Relaxed structures: Bi2Te3 on antimonene

In the stack, the two sheets are strained by up to about 3% to share a cell.

The stack (Bi24Sb26Te36), relaxed in r2SCAN+rVV10:
86
Lattice="14.9116 0 0 -7.4558 12.9138 0 0 0 26.8232" pbc="T T F"
Sb 1.749 6.966 6.914
Sb 10.874 0.982 7.041
Sb 6.867 2.012 7.037
Sb 2.899 2.986 7.019
Sb -1.139 3.913 6.985
Sb 9.753 4.923 7.027
Sb 5.792 5.985 7.014
Sb -2.323 7.916 6.954
Sb 4.604 9.968 7.015
Sb 0.523 10.966 6.961
Sb -3.478 11.939 7.045
Sb 8.611 8.938 7.06
Sb 7.459 12.9 7.08
Sb -0.542 6.276 8.517
Sb 2.252 9.292 8.539
Sb 8.562 0.327 8.636
Sb 0.611 2.333 8.64
Sb 11.492 3.293 8.642
Sb 3.462 5.348 8.575
Sb 10.34 7.238 8.626
Sb 6.296 8.298 8.649
Sb -1.744 10.225 8.577
Sb 4.593 1.335 8.663
Sb 7.464 4.313 8.665
Sb -5.734 11.243 8.693
Sb 5.138 12.264 8.671
Te 2.797 0.18 12.177
Te 10.265 0.169 12.195
Te -0.963 2.332 12.192
Te 6.531 2.319 12.187
Te 2.773 4.456 12.219
Te 10.235 4.492 12.194
Te -0.948 6.646 12.243
Te 6.52 6.599 12.192
Te -4.65 8.799 12.194
Te 2.81 8.752 12.235
Te 6.528 10.914 12.176
Te -0.897 10.951 12.219
Bi 0.307 0.167 13.941
Bi 7.761 4.471 13.948
Bi 7.766 8.78 13.945
Bi 7.783 0.178 13.962
Bi 4.035 2.309 13.954
Bi 11.491 2.328 13.952
Bi 0.296 4.467 13.982
Bi -3.435 6.642 13.975
Bi 4.042 6.608 13.98
Bi 0.318 8.786 13.997
Bi -3.417 10.944 13.957
Bi 4.055 10.929 13.965
Te 12.741 0.178 16.029
Te 1.55 2.311 16.028
Te 1.552 6.617 16.044
Te -2.181 8.791 16.04
Te 5.286 8.772 16.033
Te -5.906 10.933 16.011
Te 1.57 10.942 16.049
Te 5.292 0.171 16.05
Te 9.011 2.331 16.078
Te -2.192 4.482 16.051
Te 5.283 4.456 16.066
Te 8.992 6.627 16.059
Bi 2.802 0.17 18.132
Bi 10.251 0.18 18.132
Bi -0.938 2.325 18.132
Bi 6.53 2.321 18.131
Bi 2.8 4.468 18.133
Bi 10.242 4.476 18.13
Bi -0.938 6.626 18.139
Bi 6.522 6.617 18.134
Bi -4.666 8.775 18.133
Bi 2.798 8.779 18.137
Bi -0.928 10.938 18.134
Bi 6.521 10.931 18.132
Te 0.308 0.169 19.876
Te 7.776 0.166 19.888
Te 4.032 2.315 19.884
Te 11.497 2.328 19.886
Te 0.302 4.475 19.881
Te 7.763 4.476 19.89
Te -3.421 6.64 19.885
Te 4.03 6.618 19.884
Te 0.315 8.78 19.882
Te 7.764 8.783 19.881
Te -3.415 10.936 19.88
Te 4.047 10.927 19.881
